Relaxed structures from a DFT study of these cases:
- imidazole adsorbed on amorphous Si3N4 with 4.3 NH2 and 4.3 NH per nm²
- the reaction imidazole → N2C3H3* + H* (by N-H scission, opening one of the surface's Si-N bonds) on amorphous Si3N4 with 4.3 NH2 and 4.3 NH per nm²
- the reaction NH2* + imidazole → N2C3H3* + NH3 on amorphous Si3N4 with 4.3 NH2 and 4.3 NH per nm²

They can include metastable forms and reference structures, such as a clean host or a free molecule. Learned potentials proposed many of the starting structures, and made any amorphous part.

A slab (C3H32N48Si31), relaxed in r2SCAN+rVV10 with the first 39 atoms held:
114
Lattice="10.7284 0 0 0.5929 10.8538 0 0 0 27.5" pbc="T T F"
H 2.188 4.547 6
H 5.754 2.33 6.18
H 10.494 4.26 6.169
H 3.997 7.335 6.398
H 6.981 8.052 6.418
H 3.483 2.948 6.589
H 6.258 10.457 6.727
H 5.228 4.858 6.786
Si 1.007 4.578 6.898
H 1.956 8.568 7.009
H 10.335 1.802 7.178
N 3.734 6.919 7.282
Si 5.192 1.868 7.478
N 3.711 2.662 7.536
N 8.811 6.255 7.483
H 2.967 10.382 7.474
N 5.474 0.144 7.553
H 8.732 0.884 7.606
H 11.187 8.916 7.608
N 0.959 6.191 7.706
Si 7.428 7.49 7.714
N 8.138 0.096 7.828
Si 4.791 5.75 7.882
Si 2.231 7.385 7.867
N 10.335 8.554 8.019
N 1.193 3.546 8.276
Si 10.277 6.88 8.401
N 3.258 10.443 8.433
Si 10.619 2.415 8.501
N 6.178 6.616 8.522
Si 6.696 0.455 8.708
N 6.376 2.136 8.84
Si 2.89 3.427 8.774
Si 9.291 9.658 8.783
Si 8.696 4.95 8.914
N 7.897 8.588 8.904
N 9.094 3.269 8.985
N 3.942 4.813 9.137
N 2.371 7.853 9.543
Si 2.25 0.794 9.614
N 0.528 1.14 9.57
Si 3.473 9.263 9.638
Si 7.495 3.032 9.843
N 9.793 5.971 9.787
N 7.276 4.749 9.896
N 3.071 2.257 9.99
N 4.975 8.638 9.993
Si 6.626 8.926 10.009
Si 6.411 6.202 10.218
N 7.098 10.529 10.34
N 9.647 10.508 10.31
Si 3.92 5.082 10.828
N 3.391 10.56 10.813
Si 10.517 0.267 10.908
Si 1.996 7.066 11.109
N 6.968 7.631 11.136
N 5.004 6.277 11.238
N 2.299 5.339 11.276
Si 10.05 5.741 11.443
N 7.777 2.467 11.463
Si 8.425 10.3 11.492
Si 3.631 2.436 11.619
N 4.623 3.774 11.608
Si 4.764 7.951 11.626
N 0.952 9.681 11.631
N 10.524 4.108 11.804
N 0.405 7.039 11.755
N 3.072 8.017 12.137
N 4.714 1.246 12.222
N 10.439 1.346 12.288
Si 9.424 2.784 12.277
N 8.967 8.83 12.347
Si 4.323 10.703 12.282
Si 1.459 4.246 12.393
Si 10.644 8.546 12.414
Si 6.419 1.751 12.516
H 5.055 3.994 12.502
N 8.743 6.025 12.519
N 2.194 2.67 12.567
Si 7.912 7.49 12.559
N 5.223 9.279 12.696
H 6.186 9.587 12.814
N 7.232 0.275 12.851
Si 2.138 9.353 12.85
H 8.521 5.265 13.154
Si 1.231 1.392 13.261
N 2.909 10.826 13.336
H 7.656 0.1 13.75
N 6.207 2.844 13.811
N 9.026 3.245 13.908
N 0.865 8.754 13.878
N 1.568 4.927 13.966
H 1.199 5.849 14.135
N 7.081 7.496 14.086
H 6.197 7.993 14.143
H 7.009 3.347 14.165
H 9.843 3.666 14.34
H 8.744 2.488 14.531
H 5.536 2.601 14.524
H 6.956 6.573 14.483
H 1.001 8.039 14.578
H 1.415 4.302 14.746
N 0.776 1.802 14.863
H 10.233 10.015 15.133
H 10.586 1.553 15.218
H 7.99 8.819 15.35
H 1.469 1.563 15.559
C 9.354 10.434 15.607
N 8.206 9.73 15.769
N 8.636 0.816 16.063
C 7.29 10.566 16.355
C 7.35 0.902 16.539
H 6.286 10.248 16.576
H 6.973 1.808 16.986

A slab (C3H32N48Si31), relaxed in r2SCAN+rVV10 with the first 39 atoms held:
114
Lattice="10.7284 0 0 0.5929 10.8538 0 0 0 27.5" pbc="T T F"
H 2.188 4.547 6
H 5.754 2.33 6.18
H 10.494 4.26 6.169
H 3.997 7.335 6.398
H 6.981 8.052 6.418
H 3.483 2.948 6.589
H 6.258 10.457 6.727
H 5.228 4.858 6.786
Si 1.007 4.578 6.898
H 1.956 8.568 7.009
H 10.335 1.802 7.178
N 3.734 6.919 7.282
Si 5.192 1.868 7.478
N 3.711 2.662 7.536
N 8.811 6.255 7.483
H 2.967 10.382 7.474
N 5.474 0.144 7.553
H 8.732 0.884 7.606
H 11.187 8.916 7.608
N 0.959 6.191 7.706
Si 7.428 7.49 7.714
N 8.138 0.096 7.828
Si 4.791 5.75 7.882
Si 2.231 7.385 7.867
N 10.335 8.554 8.019
N 1.193 3.546 8.276
Si 10.277 6.88 8.401
N 3.258 10.443 8.433
Si 10.619 2.415 8.501
N 6.178 6.616 8.522
Si 6.696 0.455 8.708
N 6.376 2.136 8.84
Si 2.89 3.427 8.774
Si 9.291 9.658 8.783
Si 8.696 4.95 8.914
N 7.897 8.588 8.904
N 9.094 3.269 8.985
N 3.942 4.813 9.137
N 2.371 7.853 9.543
Si 2.265 0.795 9.616
N 0.546 1.141 9.559
Si 3.488 9.261 9.629
Si 7.495 3.031 9.836
N 9.799 5.964 9.787
N 7.274 4.742 9.889
N 3.077 2.265 10.001
N 4.983 8.63 10.003
Si 6.644 8.916 10.045
Si 6.429 6.204 10.221
N 7.104 10.533 10.34
N 9.649 10.536 10.304
Si 3.924 5.094 10.822
N 3.429 10.558 10.808
Si 10.53 0.268 10.89
Si 1.964 7.072 11.104
N 7.03 7.594 11.115
N 5.01 6.284 11.243
N 2.303 5.346 11.294
Si 10.018 5.745 11.449
N 7.782 2.46 11.454
Si 8.43 10.344 11.498
Si 3.657 2.449 11.624
N 4.64 3.791 11.6
Si 4.714 7.945 11.616
N 0.973 9.677 11.594
N 10.511 4.103 11.807
N 11.108 7.048 11.761
N 3.039 7.989 12.148
N 4.738 1.265 12.238
N 10.484 1.354 12.264
Si 9.417 2.764 12.273
N 8.97 8.871 12.332
Si 4.379 10.704 12.265
Si 1.436 4.248 12.36
Si 10.638 8.581 12.406
Si 6.447 1.773 12.542
H 5.089 4.026 12.48
N 8.702 6.014 12.507
N 2.224 2.708 12.586
Si 7.929 7.524 12.567
N 5.262 9.276 12.597
Si 2.145 9.37 12.833
N 7.384 0.386 12.885
Si 1.267 1.401 13.221
H 8.612 5.343 13.266
N 2.939 10.837 13.314
H 5.717 9.091 13.486
H 7.89 10.693 13.727
N 6.2 2.823 13.856
N 8.996 3.195 13.898
H 1.163 5.965 13.917
N 0.853 8.825 13.863
N 1.447 4.991 13.954
H 6.812 3.571 14.14
H 4.711 6.315 14.1
N 7.161 7.714 14.093
H 8.401 2.527 14.376
H 5.349 2.786 14.393
H 9.84 3.27 14.456
H 0.836 4.508 14.607
H 0.941 8.186 14.64
H 6.911 6.896 14.654
H 7.638 8.37 14.696
N 0.78 1.856 14.824
H 2.918 4.796 14.884
C 4.84 5.642 14.935
H 10.766 1.271 15.191
N 3.854 4.827 15.352
H 1.552 1.811 15.479
N 5.938 5.509 15.659
C 4.341 4.121 16.421
C 5.631 4.556 16.597
H 3.744 3.401 16.956
H 6.35 4.238 17.335

A slab (C3H32N48Si31), relaxed in r2SCAN+rVV10 with the first 39 atoms held:
114
Lattice="10.7284 0 0 0.5929 10.8538 0 0 0 27.5" pbc="T T F"
H 2.188 4.547 6
H 5.754 2.33 6.18
H 10.494 4.26 6.169
H 3.997 7.335 6.398
H 6.981 8.052 6.418
H 3.483 2.948 6.589
H 6.258 10.457 6.727
H 5.228 4.858 6.786
Si 1.007 4.578 6.898
H 1.956 8.568 7.009
H 10.335 1.802 7.178
N 3.734 6.919 7.282
Si 5.192 1.868 7.478
N 3.711 2.662 7.536
N 8.811 6.255 7.483
H 2.967 10.382 7.474
N 5.474 0.144 7.553
H 8.732 0.884 7.606
H 11.187 8.916 7.608
N 0.959 6.191 7.706
Si 7.428 7.49 7.714
N 8.138 0.096 7.828
Si 4.791 5.75 7.882
Si 2.231 7.385 7.867
N 10.335 8.554 8.019
N 1.193 3.546 8.276
Si 10.277 6.88 8.401
N 3.258 10.443 8.433
Si 10.619 2.415 8.501
N 6.178 6.616 8.522
Si 6.696 0.455 8.708
N 6.376 2.136 8.84
Si 2.89 3.427 8.774
Si 9.291 9.658 8.783
Si 8.696 4.95 8.914
N 7.897 8.588 8.904
N 9.094 3.269 8.985
N 3.942 4.813 9.137
N 2.371 7.853 9.543
Si 2.256 0.797 9.611
N 0.536 1.142 9.564
Si 3.474 9.262 9.638
Si 7.496 3.029 9.847
N 9.792 5.975 9.786
N 7.28 4.75 9.907
N 3.074 2.261 9.994
N 4.976 8.643 9.989
Si 6.625 8.932 10.009
Si 6.405 6.203 10.218
N 7.104 10.533 10.341
N 9.651 10.524 10.305
Si 3.923 5.076 10.826
N 3.397 10.565 10.81
Si 10.53 0.262 10.9
Si 2 7.069 11.114
N 6.936 7.641 11.148
N 4.994 6.275 11.224
N 2.307 5.336 11.295
Si 10.042 5.755 11.443
N 7.787 2.449 11.464
Si 8.435 10.307 11.491
Si 3.655 2.44 11.617
N 4.646 3.775 11.597
Si 4.783 7.946 11.627
N 0.958 9.668 11.606
N 10.509 4.112 11.79
N 0.409 7.039 11.761
N 3.079 8.014 12.14
N 4.725 1.245 12.228
N 10.481 1.347 12.282
Si 9.436 2.765 12.275
N 8.963 8.823 12.311
Si 4.331 10.703 12.274
Si 1.428 4.24 12.371
Si 10.636 8.555 12.41
Si 6.435 1.748 12.543
H 5.098 3.988 12.485
N 8.76 6.05 12.538
N 2.22 2.701 12.575
Si 7.891 7.498 12.567
N 5.22 9.283 12.694
Si 2.133 9.348 12.838
H 6.184 9.571 12.839
N 7.291 0.295 12.869
H 8.423 5.26 13.078
Si 1.28 1.401 13.25
N 2.907 10.817 13.322
N 6.215 2.862 13.809
H 8.087 10.791 13.789
N 9.054 3.245 13.9
N 0.846 8.796 13.87
N 1.3 4.83 14.006
N 6.977 7.428 14.004
H 7.006 3.403 14.129
H 0.888 5.754 14.081
H 6.21 8.036 14.241
H 9.822 3.761 14.316
H 8.746 2.53 14.547
H 2.177 4.836 14.514
H 5.592 2.615 14.566
H 0.946 8.129 14.621
H 7.373 6.973 14.811
N 1.018 1.777 14.916
H 0.784 2.744 15.108
H 4.899 10.137 15.229
H 0.401 1.158 15.428
H 2.859 1.346 15.595
C 4.632 0.15 15.779
N 3.816 1.235 15.952
C 5.807 0.47 16.413
H 7.288 10.719 16.513
C 4.516 2.148 16.672
N 5.729 1.724 16.966
H 4.096 3.099 16.963

A slab (C3H32N48Si31), relaxed in r2SCAN+rVV10 with the first 39 atoms held:
114
Lattice="10.7284 0 0 0.5929 10.8538 0 0 0 27.5" pbc="T T F"
H 2.188 4.547 6
H 5.754 2.33 6.18
H 10.494 4.26 6.169
H 3.997 7.335 6.398
H 6.981 8.052 6.418
H 3.483 2.948 6.589
H 6.258 10.457 6.727
H 5.228 4.858 6.786
Si 1.007 4.578 6.898
H 1.956 8.568 7.009
H 10.335 1.802 7.178
N 3.734 6.919 7.282
Si 5.192 1.868 7.478
N 3.711 2.662 7.536
N 8.811 6.255 7.483
H 2.967 10.382 7.474
N 5.474 0.144 7.553
H 8.732 0.884 7.606
H 11.187 8.916 7.608
N 0.959 6.191 7.706
Si 7.428 7.49 7.714
N 8.138 0.096 7.828
Si 4.791 5.75 7.882
Si 2.231 7.385 7.867
N 10.335 8.554 8.019
N 1.193 3.546 8.276
Si 10.277 6.88 8.401
N 3.258 10.443 8.433
Si 10.619 2.415 8.501
N 6.178 6.616 8.522
Si 6.696 0.455 8.708
N 6.376 2.136 8.84
Si 2.89 3.427 8.774
Si 9.291 9.658 8.783
Si 8.696 4.95 8.914
N 7.897 8.588 8.904
N 9.094 3.269 8.985
N 3.942 4.813 9.137
N 2.371 7.853 9.543
Si 2.263 0.795 9.616
N 0.541 1.138 9.559
Si 3.487 9.26 9.629
Si 7.496 3.03 9.837
N 9.801 5.963 9.785
N 7.275 4.741 9.892
N 3.073 2.264 10.002
N 4.981 8.627 10.002
Si 6.64 8.915 10.043
Si 6.426 6.202 10.218
N 7.103 10.531 10.343
N 9.646 10.529 10.312
Si 3.923 5.096 10.823
N 3.427 10.559 10.807
Si 10.528 0.269 10.894
Si 1.964 7.068 11.102
N 7.038 7.589 11.102
N 5.012 6.284 11.247
N 2.297 5.344 11.274
Si 10.027 5.746 11.445
N 7.787 2.46 11.458
Si 8.427 10.34 11.506
Si 3.657 2.451 11.625
N 4.638 3.793 11.598
Si 4.705 7.944 11.62
N 0.966 9.681 11.603
N 10.52 4.113 11.818
N 11.109 7.048 11.764
N 3.033 7.992 12.141
N 4.742 1.268 12.239
N 10.489 1.359 12.266
Si 9.432 2.77 12.273
Si 4.381 10.704 12.262
Si 1.45 4.259 12.376
Si 10.638 8.578 12.416
N 8.965 8.866 12.358
Si 6.452 1.772 12.538
H 5.093 4.017 12.479
N 8.72 6.022 12.511
N 2.231 2.712 12.598
Si 7.919 7.516 12.554
N 5.264 9.278 12.589
Si 2.146 9.369 12.831
N 7.389 0.389 12.898
Si 1.272 1.401 13.231
H 8.577 5.331 13.239
N 2.944 10.834 13.313
H 5.727 9.095 13.476
H 7.835 10.661 13.71
N 6.183 2.866 13.829
N 9.009 3.19 13.907
N 0.86 8.815 13.87
N 1.497 4.995 13.963
N 7.077 7.682 14.045
H 0.828 5.749 14.077
H 6.922 3.434 14.215
H 8.577 2.428 14.419
H 9.847 3.438 14.423
H 6.501 6.925 14.395
H 5.437 2.659 14.473
H 3.01 6.091 14.575
H 0.953 8.142 14.616
H 1.344 4.315 14.702
N 0.791 1.826 14.839
H 7.636 8.015 14.82
H 10.719 1.302 15.173
N 3.748 6.468 15.184
H 4.908 4.698 15.432
H 1.539 1.695 15.511
H 3.153 8.512 15.501
C 4.762 5.732 15.7
C 3.841 7.717 15.738
N 5.509 6.428 16.536
C 4.933 7.672 16.567
H 5.335 8.464 17.179

A slab (C3H32N48Si31), relaxed in r2SCAN+rVV10 with the first 39 atoms held:
114
Lattice="10.7284 0 0 0.5929 10.8538 0 0 0 27.5" pbc="T T F"
H 2.188 4.547 6
H 5.754 2.33 6.18
H 10.494 4.26 6.169
H 3.997 7.335 6.398
H 6.981 8.052 6.418
H 3.483 2.948 6.589
H 6.258 10.457 6.727
H 5.228 4.858 6.786
Si 1.007 4.578 6.898
H 1.956 8.568 7.009
H 10.335 1.802 7.178
N 3.734 6.919 7.282
Si 5.192 1.868 7.478
N 3.711 2.662 7.536
N 8.811 6.255 7.483
H 2.967 10.382 7.474
N 5.474 0.144 7.553
H 8.732 0.884 7.606
H 11.187 8.916 7.608
N 0.959 6.191 7.706
Si 7.428 7.49 7.714
N 8.138 0.096 7.828
Si 4.791 5.75 7.882
Si 2.231 7.385 7.867
N 10.335 8.554 8.019
N 1.193 3.546 8.276
Si 10.277 6.88 8.401
N 3.258 10.443 8.433
Si 10.619 2.415 8.501
N 6.178 6.616 8.522
Si 6.696 0.455 8.708
N 6.376 2.136 8.84
Si 2.89 3.427 8.774
Si 9.291 9.658 8.783
Si 8.696 4.95 8.914
N 7.897 8.588 8.904
N 9.094 3.269 8.985
N 3.942 4.813 9.137
N 2.371 7.853 9.543
Si 2.256 0.798 9.612
N 0.536 1.13 9.573
Si 3.478 9.267 9.636
Si 7.495 3.03 9.832
N 9.801 5.963 9.786
N 7.276 4.741 9.895
N 3.071 2.267 9.999
N 4.976 8.63 9.999
Si 6.637 8.919 10.041
Si 6.423 6.201 10.214
N 7.12 10.531 10.343
N 9.683 10.473 10.332
Si 3.912 5.108 10.82
N 3.42 10.57 10.801
Si 10.564 0.223 10.937
Si 1.949 7.093 11.102
N 7.046 7.586 11.09
N 5.014 6.288 11.25
N 2.287 5.358 11.271
Si 10.031 5.756 11.447
N 7.783 2.455 11.45
Si 8.44 10.329 11.511
Si 3.65 2.456 11.619
N 4.629 3.801 11.593
Si 4.679 7.948 11.612
N 1.015 9.689 11.748
N 10.515 4.119 11.818
N 11.097 7.066 11.764
N 3.024 7.975 12.143
N 4.731 1.271 12.236
N 10.482 1.369 12.267
Si 9.429 2.772 12.256
Si 4.346 10.712 12.257
Si 1.45 4.268 12.372
N 8.948 8.864 12.393
Si 6.441 1.764 12.526
H 5.097 4.031 12.461
N 8.732 6.03 12.528
Si 7.914 7.511 12.538
Si 10.638 8.589 12.453
N 2.225 2.72 12.589
N 5.254 9.29 12.569
N 7.39 0.393 12.895
Si 2.202 9.277 13.096
Si 1.266 1.408 13.213
H 8.545 5.299 13.204
N 2.345 0.018 13.33
H 5.74 9.134 13.445
H 7.835 10.662 13.706
N 6.186 2.845 13.835
N 8.99 3.192 13.897
N 1.515 4.978 13.968
N 6.999 7.612 14.025
N 0.763 8.765 13.959
H 0.924 5.796 14.07
H 6.907 3.448 14.198
H 6.368 6.836 14.193
H 8.563 2.411 14.384
H 5.34 2.789 14.376
H 9.84 3.411 14.409
H 3.16 6.484 14.441
H 1.272 4.302 14.686
H 0.794 8.098 14.717
N 3.321 8.603 14.749
N 0.77 1.839 14.832
H 7.589 7.723 14.841
C 3.524 7.327 15.019
H 10.707 1.288 15.146
H 1.519 1.692 15.499
H 3.88 10.408 15.723
C 3.904 9.332 15.752
N 4.219 7.216 16.171
H 4.499 6.348 16.594
C 4.477 8.48 16.651
H 5.038 8.65 17.552

A slab (C3H32N48Si31), relaxed in r2SCAN+rVV10 with the first 39 atoms held:
114
Lattice="10.7284 0 0 0.5929 10.8538 0 0 0 27.5" pbc="T T F"
H 2.188 4.547 6
H 5.754 2.33 6.18
H 10.494 4.26 6.169
H 3.997 7.335 6.398
H 6.981 8.052 6.418
H 3.483 2.948 6.589
H 6.258 10.457 6.727
H 5.228 4.858 6.786
Si 1.007 4.578 6.898
H 1.956 8.568 7.009
H 10.335 1.802 7.178
N 3.734 6.919 7.282
Si 5.192 1.868 7.478
N 3.711 2.662 7.536
N 8.811 6.255 7.483
H 2.967 10.382 7.474
N 5.474 0.144 7.553
H 8.732 0.884 7.606
H 11.187 8.916 7.608
N 0.959 6.191 7.706
Si 7.428 7.49 7.714
N 8.138 0.096 7.828
Si 4.791 5.75 7.882
Si 2.231 7.385 7.867
N 10.335 8.554 8.019
N 1.193 3.546 8.276
Si 10.277 6.88 8.401
N 3.258 10.443 8.433
Si 10.619 2.415 8.501
N 6.178 6.616 8.522
Si 6.696 0.455 8.708
N 6.376 2.136 8.84
Si 2.89 3.427 8.774
Si 9.291 9.658 8.783
Si 8.696 4.95 8.914
N 7.897 8.588 8.904
N 9.094 3.269 8.985
N 3.942 4.813 9.137
N 2.371 7.853 9.543
Si 2.265 0.795 9.618
N 0.544 1.142 9.56
Si 3.486 9.259 9.629
Si 7.495 3.029 9.841
N 9.799 5.966 9.784
N 7.274 4.742 9.892
N 3.079 2.263 10.001
N 4.981 8.625 9.995
Si 6.638 8.92 10.037
Si 6.423 6.2 10.218
N 7.099 10.532 10.342
N 9.642 10.538 10.307
Si 3.918 5.091 10.822
N 3.43 10.557 10.811
Si 10.522 0.277 10.891
Si 1.969 7.061 11.1
N 7.016 7.599 11.114
N 5.009 6.278 11.244
N 2.295 5.338 11.273
Si 10.036 5.74 11.441
N 7.784 2.46 11.462
Si 8.426 10.347 11.503
Si 3.653 2.445 11.629
N 4.633 3.791 11.606
Si 4.72 7.941 11.614
N 0.965 9.684 11.587
N 10.523 4.105 11.797
N 0.387 7.047 11.758
N 3.041 7.992 12.136
N 4.741 1.266 12.246
N 10.478 1.356 12.27
Si 9.428 2.777 12.273
N 8.973 8.868 12.34
Si 4.383 10.703 12.269
Si 1.447 4.25 12.385
Si 10.643 8.576 12.402
H 5.08 4.037 12.481
N 8.724 6.022 12.5
Si 7.936 7.517 12.542
Si 6.448 1.78 12.559
N 2.222 2.695 12.591
N 5.244 9.269 12.611
Si 2.144 9.373 12.807
N 7.377 0.384 12.895
Si 1.263 1.395 13.233
H 8.593 5.327 13.23
N 2.943 10.826 13.318
H 5.865 9.126 13.403
H 7.877 10.683 13.733
N 6.205 2.833 13.877
N 9.012 3.241 13.892
N 0.867 8.813 13.857
N 1.512 4.955 13.955
N 7.114 7.705 14.048
H 6.834 3.574 14.14
H 0.999 5.81 14.112
H 3.699 6.052 14.146
H 8.49 2.558 14.428
H 5.327 2.878 14.367
H 9.856 3.456 14.416
H 6.541 6.937 14.382
H 0.976 8.118 14.582
H 1.409 4.319 14.735
N 0.774 1.805 14.841
H 7.714 8.003 14.806
C 4.272 6.366 15.005
H 3.729 8.407 15.074
H 10.688 1.293 15.157
H 1.511 1.669 15.522
N 4.19 7.624 15.511
N 5.066 5.609 15.737
C 4.99 7.68 16.624
C 5.516 6.423 16.751
H 5.107 8.583 17.198
H 6.189 6.057 17.51

A slab (H28N46Si31), relaxed in r2SCAN+rVV10 with the first 39 atoms held:
105
Lattice="10.7284 0 0 0.5929 10.8538 0 0 0 27.5" pbc="T T F"
H 2.188 4.547 6
H 5.754 2.33 6.18
H 10.494 4.26 6.169
H 3.997 7.335 6.398
H 6.981 8.052 6.418
H 3.483 2.948 6.589
H 6.258 10.457 6.727
H 5.228 4.858 6.786
Si 1.007 4.578 6.898
H 1.956 8.568 7.009
H 10.335 1.802 7.178
N 3.734 6.919 7.282
Si 5.192 1.868 7.478
N 3.711 2.662 7.536
N 8.811 6.255 7.483
H 2.967 10.382 7.474
N 5.474 0.144 7.553
H 8.732 0.884 7.606
H 11.187 8.916 7.608
N 0.959 6.191 7.706
Si 7.428 7.49 7.714
N 8.138 0.096 7.828
Si 4.791 5.75 7.882
Si 2.231 7.385 7.867
N 10.335 8.554 8.019
N 1.193 3.546 8.276
Si 10.277 6.88 8.401
N 3.258 10.443 8.433
Si 10.619 2.415 8.501
N 6.178 6.616 8.522
Si 6.696 0.455 8.708
N 6.376 2.136 8.84
Si 2.89 3.427 8.774
Si 9.291 9.658 8.783
Si 8.696 4.95 8.914
N 7.897 8.588 8.904
N 9.094 3.269 8.985
N 3.942 4.813 9.137
N 2.371 7.853 9.543
Si 2.26 0.795 9.616
N 0.538 1.137 9.561
Si 3.486 9.261 9.628
Si 7.497 3.029 9.837
N 9.801 5.959 9.785
N 7.272 4.739 9.889
N 3.073 2.262 9.999
N 4.979 8.625 10.001
Si 6.639 8.916 10.039
Si 6.425 6.198 10.215
N 7.1 10.531 10.344
N 9.644 10.519 10.316
Si 3.917 5.098 10.823
N 3.427 10.558 10.807
Si 10.523 0.269 10.898
Si 1.96 7.07 11.098
N 7.038 7.588 11.096
N 5.013 6.282 11.248
N 2.293 5.349 11.273
Si 10.039 5.743 11.447
N 7.789 2.459 11.457
Si 8.423 10.34 11.511
Si 3.647 2.448 11.626
N 4.624 3.793 11.601
Si 4.702 7.942 11.615
N 0.965 9.685 11.614
N 11.105 7.061 11.745
N 10.532 4.111 11.819
N 3.033 7.987 12.149
N 4.739 1.27 12.243
N 10.477 1.355 12.269
Si 9.438 2.778 12.275
Si 4.378 10.704 12.261
Si 1.459 4.263 12.397
Si 10.635 8.576 12.42
N 8.955 8.866 12.376
Si 6.45 1.778 12.537
H 5.094 4.013 12.473
N 8.718 6.016 12.499
Si 7.921 7.506 12.539
N 2.217 2.693 12.588
N 5.266 9.276 12.585
Si 2.141 9.364 12.842
N 7.384 0.393 12.901
Si 1.265 1.39 13.23
H 8.62 5.344 13.252
N 2.947 10.826 13.317
H 5.744 9.112 13.464
H 7.829 10.666 13.713
N 6.2 2.886 13.818
N 9.024 3.216 13.909
N 0.857 8.801 13.876
N 1.476 5.001 13.956
H 1.847 5.936 14.035
N 7.044 7.626 14.038
H 6.957 3.449 14.177
H 6.451 6.838 14.273
H 8.638 2.45 14.45
H 5.424 2.76 14.447
H 9.856 3.536 14.396
H 0.952 8.096 14.593
H 1.732 4.425 14.743
N 0.779 1.787 14.842
H 7.64 7.82 14.833
H 10.683 1.282 15.143
H 1.51 1.602 15.517

A slab (C3H32N48Si31), relaxed in r2SCAN+rVV10 with the first 39 atoms held:
114
Lattice="10.7284 0 0 0.5929 10.8538 0 0 0 27.5" pbc="T T F"
H 2.188 4.547 6
H 5.754 2.33 6.18
H 10.494 4.26 6.169
H 3.997 7.335 6.398
H 6.981 8.052 6.418
H 3.483 2.948 6.589
H 6.258 10.457 6.727
H 5.228 4.858 6.786
Si 1.007 4.578 6.898
H 1.956 8.568 7.009
H 10.335 1.802 7.178
N 3.734 6.919 7.282
Si 5.192 1.868 7.478
N 3.711 2.662 7.536
N 8.811 6.255 7.483
H 2.967 10.382 7.474
N 5.474 0.144 7.553
H 8.732 0.884 7.606
H 11.187 8.916 7.608
N 0.959 6.191 7.706
Si 7.428 7.49 7.714
N 8.138 0.096 7.828
Si 4.791 5.75 7.882
Si 2.231 7.385 7.867
N 10.335 8.554 8.019
N 1.193 3.546 8.276
Si 10.277 6.88 8.401
N 3.258 10.443 8.433
Si 10.619 2.415 8.501
N 6.178 6.616 8.522
Si 6.696 0.455 8.708
N 6.376 2.136 8.84
Si 2.89 3.427 8.774
Si 9.291 9.658 8.783
Si 8.696 4.95 8.914
N 7.897 8.588 8.904
N 9.094 3.269 8.985
N 3.942 4.813 9.137
N 2.371 7.853 9.543
Si 2.221 0.8 9.608
N 0.512 1.117 9.602
Si 3.455 9.266 9.636
Si 7.498 3.033 9.835
N 9.796 5.991 9.788
N 7.27 4.747 9.883
N 3.063 2.258 9.994
N 4.975 8.693 9.955
Si 6.624 8.949 9.989
Si 6.387 6.19 10.206
N 7.15 10.541 10.324
N 9.752 10.406 10.357
Si 3.892 5.095 10.82
N 3.306 10.552 10.824
Si 10.575 0.198 11.047
Si 1.982 7.108 11.135
N 6.855 7.654 11.137
N 4.969 6.285 11.192
N 2.293 5.376 11.323
N 7.807 2.456 11.445
Si 10.03 5.77 11.444
Si 8.451 10.276 11.484
Si 3.654 2.47 11.61
N 4.645 3.804 11.582
Si 4.829 7.962 11.582
N 10.511 4.136 11.774
N 0.4 7.065 11.823
N 3.106 8.058 12.074
N 4.763 1.271 12.159
N 0.855 9.669 12.196
Si 4.358 10.747 12.232
N 10.518 1.403 12.293
Si 9.454 2.793 12.254
N 8.846 8.789 12.27
Si 1.416 4.271 12.403
N 8.654 6.003 12.432
Si 6.468 1.757 12.508
H 5.092 4.037 12.464
N 2.242 2.752 12.591
Si 7.809 7.46 12.554
Si 10.469 8.433 12.646
N 5.225 9.316 12.653
N 7.341 0.319 12.846
H 6.179 9.578 12.877
Si 2.343 9.347 13
H 8.458 5.264 13.098
N 2.409 0.077 13.314
Si 1.305 1.439 13.274
N 6.229 2.816 13.819
H 8.092 10.794 13.766
N 9.062 3.251 13.887
N 1.182 4.812 14.028
N 6.887 7.351 13.983
H 6.976 3.394 14.174
H 0.7 5.694 14.158
H 3.314 6.736 14.181
H 6.124 7.953 14.247
H 9.835 3.775 14.292
N 10.291 8.036 14.312
H 5.451 2.694 14.446
H 8.803 2.502 14.517
N 2.395 8.615 14.621
H 1.96 4.77 14.673
H 7.267 6.845 14.767
H 9.613 8.579 14.825
N 0.86 1.61 14.924
C 2.911 7.383 14.942
H 11.055 7.796 14.922
H 0.376 2.451 15.197
H 1.646 1.471 15.547
C 2.01 9.172 15.828
H 1.551 10.146 15.867
N 2.865 7.125 16.227
C 2.294 8.245 16.791
H 2.13 8.318 17.855
